Relaxed crystal structures

LaIrO3 (Pnma), relaxed in HSE06:
{"group": "Pnma", "cell": {"a": 5.847, "b": 7.898, "c": 5.445}, "sites": [["La", "4c", 0.0696, 0.25, 0.4787], ["Ir", "4a", 0, 0, 0], ["O", "4c", 0.4695, 0.25, 0.6034], ["O", "8d", 0.1984, 0.5511, 0.6891]]}

RbSnBr3 (Pnma), relaxed in HSE06:
{"group": "Pnma", "cell": {"a": 8.322, "b": 11.451, "c": 7.937}, "sites": [["Rb", "4c", 0.0702, 0.25, 0.4763], ["Sn", "4a", 0, 0, 0], ["Br", "4c", 0.4757, 0.25, 0.5949], ["Br", "8d", 0.2028, 0.5485, 0.6987]]}

KSnBr3 (Pnma), relaxed in HSE06:
{"group": "Pnma", "cell": {"a": 8.25, "b": 11.253, "c": 7.771}, "sites": [["K", "4c", 0.0799, 0.25, 0.4703], ["Sn", "4a", 0, 0, 0], ["Br", "4c", 0.4607, 0.25, 0.6191], ["Br", "8d", 0.1977, 0.5605, 0.692]]}

NaSnI3 (Pnma), relaxed in HSE06:
{"group": "Pnma", "cell": {"a": 8.47, "b": 11.802, "c": 7.938}, "sites": [["Na", "4c", 0.0937, 0.25, 0.4664], ["Sn", "4a", 0, 0, 0], ["I", "4c", 0.4363, 0.25, 0.6476], ["I", "8d", 0.18, 0.5749, 0.6716]]}

CsSnCl3 (Pnma), relaxed in HSE06:
{"group": "Pnma", "cell": {"a": 7.931, "b": 11.19, "c": 7.845}, "sites": [["Cs", "4c", 0.0358, 0.25, 0.4923], ["Sn", "4a", 0, 0, 0], ["Cl", "4c", 0.4913, 0.25, 0.5513], ["Cl", "8d", 0.2158, 0.5272, 0.7152]]}

CaInI3 (Pnma), relaxed in HSE06:
{"group": "Pnma", "cell": {"a": 8.712, "b": 11.799, "c": 8.062}, "sites": [["In", "4c", 0.0952, 0.25, 0.4639], ["Ca", "4a", 0, 0, 0], ["I", "4c", 0.4672, 0.25, 0.6277], ["I", "8d", 0.1901, 0.5596, 0.6815]]}

BaGaI3 (Pnma), relaxed in HSE06:
{"group": "Pnma", "cell": {"a": 8.978, "b": 11.973, "c": 8.005}, "sites": [["Ba", "4c", 0.1084, 0.25, 0.4489], ["Ga", "4a", 0, 0, 0], ["I", "4c", 0.447, 0.25, 0.6543], ["I", "8d", 0.1825, 0.5724, 0.6701]]}

KGeBr3 (Pnma), relaxed in HSE06:
{"group": "Pnma", "cell": {"a": 7.85, "b": 10.845, "c": 7.519}, "sites": [["K", "4c", 0.072, 0.25, 0.4769], ["Ge", "4a", 0, 0, 0], ["Br", "4c", 0.4819, 0.25, 0.5911], ["Br", "8d", 0.2013, 0.5455, 0.6976]]}

InSnBr3 (Pnma), relaxed in r2SCAN:
{"group": "Pnma", "cell": {"a": 8.354, "b": 11.21, "c": 7.384}, "sites": [["In", "4c", 0.0864, 0.25, 0.4623], ["Sn", "4a", 0, 0, 0], ["Br", "4c", 0.4645, 0.25, 0.6265], ["Br", "8d", 0.1852, 0.5565, 0.6665]]}

KSnIBr2 (Pnma), relaxed in r2SCAN:
{"group": "Pnma", "cell": {"a": 8.23, "b": 11.997, "c": 7.705}, "sites": [["K", "4c", 0.0758, 0.25, 0.4264], ["Sn", "4a", 0, 0, 0], ["I", "4c", 0.467, 0.25, 0.6258], ["Br", "8d", 0.2, 0.5617, 0.6935]]}

RbSnBr2Cl (Pnma), relaxed in HSE06:
{"group": "Pnma", "cell": {"a": 8.345, "b": 10.894, "c": 7.925}, "sites": [["Rb", "4c", 0.076, 0.25, 0.4994], ["Sn", "4a", 0, 0, 0], ["Cl", "4c", 0.4697, 0.25, 0.5928], ["Br", "8d", 0.2005, 0.5482, 0.6959]]}
